Relaxed crystal structures

ErCl3 (C2/m), relaxed in vdW-DF3-opt2:
{"group": "C2/m", "cell": {"a": 6.734, "b": 11.618, "c": 6.293, "beta": 110.9}, "sites": [["Er", "4g", 0, 0.1663, 0], ["Cl", "4i", 0.2233, 0, 0.2536], ["Cl", "8j", 0.2413, 0.1768, 0.7546]]}

Er2Cl3 (C2/m), relaxed in vdW-DF3-opt2:
{"group": "C2/m", "cell": {"a": 14.877, "b": 3.739, "c": 9.923, "beta": 118.03}, "sites": [["Er", "4i", 0.0874, 0, 0.9488], ["Er", "4i", 0.637, 0, 0.2914], ["Cl", "4i", 0.73, 0, 0.1179], ["Cl", "4i", 0.4518, 0, 0.27], ["Cl", "4i", 0.1578, 0, 0.5123]]}

ErCl3 (P63/mcm), relaxed in vdW-DF3-opt2:
{"group": "P6_3/mcm", "cell": {"a": 6.255, "c": 6.868}, "sites": [["Er", "2b", 0, 0, 0], ["Cl", "6g", 0.3178, 0, 0.25]]}

ErCl3 (R32), relaxed in vdW-DF3-opt2:
{"group": "R32", "cell": {"a": 6.416, "c": 18.925}, "sites": [["Er", "6c", 0, 0, 0.0915], ["Cl", "9d", 0.3079, 0, 0], ["Cl", "9e", 0.6803, 0, 0.5]]}

ErCl3 (Cmcm), relaxed in vdW-DF3-opt2:
{"group": "Cmcm", "cell": {"a": 3.724, "b": 11.736, "c": 8.387}, "sites": [["Er", "4c", 0, 0.2426, 0.25], ["Cl", "4c", 0, 0.585, 0.25], ["Cl", "8f", 0, 0.1475, 0.5666]]}

CsEr2Cl7 (C2), relaxed in vdW-DF3-opt2:
{"group": "C2", "cell": {"a": 12.825, "b": 6.441, "c": 7.419, "beta": 106.55}, "sites": [["Cs", "2b", 0, 0.333, 0.5], ["Er", "4c", 0.1459, -0.0263, 0.0907], ["Cl", "2a", 0, 0.2815, 0], ["Cl", "4c", 0.0041, 0.8241, 0.7682], ["Cl", "4c", 0.2456, 0.1271, 0.8577], ["Cl", "4c", 0.2577, 0.1421, 0.3799]]}

ErBrCl2 (C2), relaxed in vdW-DF3-opt2:
{"group": "C2", "cell": {"a": 11.4, "b": 6.45, "c": 7.379, "beta": 120.59}, "sites": [["Er", "4c", 0.0923, 0, 0.2789], ["Cl", "2a", 0, 0.3002, 0], ["Br", "4c", 0.1604, 0.8281, -0.0012], ["Cl", "2b", 0, 0.1774, 0.5], ["Cl", "4c", 0.8357, 0.6611, 0.4963]]}

ErBr3 (R-3), relaxed in vdW-DF3-opt2:
{"group": "R-3", "cell": {"a": 6.949, "c": 18.843}, "sites": [["Er", "6c", 0, 0, 0.3336], ["Br", "18f", 0.3474, 0.0008, 0.084]]}

Er2CuCl7 (C2), relaxed in vdW-DF3-opt2:
{"group": "C2", "cell": {"a": 12.949, "b": 6.355, "c": 6.869, "beta": 94.91}, "sites": [["Cu", "2b", 0, 0.166, 0.5], ["Er", "4c", 0.8734, 0.118, 0.0864], ["Cl", "2a", 0, 0.4174, 0], ["Cl", "4c", 0.0478, 0.9388, 0.2363], ["Cl", "4c", 0.7788, 0.7651, 0.1439], ["Cl", "4c", 0.842, 0.2982, 0.4027]]}

Er2AuCl7 (C2), relaxed in vdW-DF3-opt2:
{"group": "C2", "cell": {"a": 12.919, "b": 6.406, "c": 6.938, "beta": 98.39}, "sites": [["Au", "2b", 0, 0.166, 0.5], ["Er", "4c", 0.8795, -0.0474, 0.0908], ["Cl", "2a", 0, 0.2573, 0], ["Cl", "4c", 0.0599, 0.7798, 0.2274], ["Cl", "4c", 0.7747, 0.6195, 0.1476], ["Cl", "4c", 0.8231, 0.1529, 0.387]]}
